Relaxed crystal structures

In4Se3S (P63mc), relaxed in r2SCAN:
{"group": "P6_3mc", "cell": {"a": 4.006, "c": 34.502}, "sites": [["In", "2a", 0, 0, 0], ["In", "2a", 0, 0, 0.0812], ["In", "2b", "1/3", "2/3", 0.2463], ["In", "2b", "1/3", "2/3", 0.3273], ["Se", "2a", 0, 0, 0.2093], ["Se", "2a", 0, 0, 0.3645], ["Se", "2b", "1/3", "2/3", 0.9629], ["S", "2b", "1/3", "2/3", 0.1129]]}
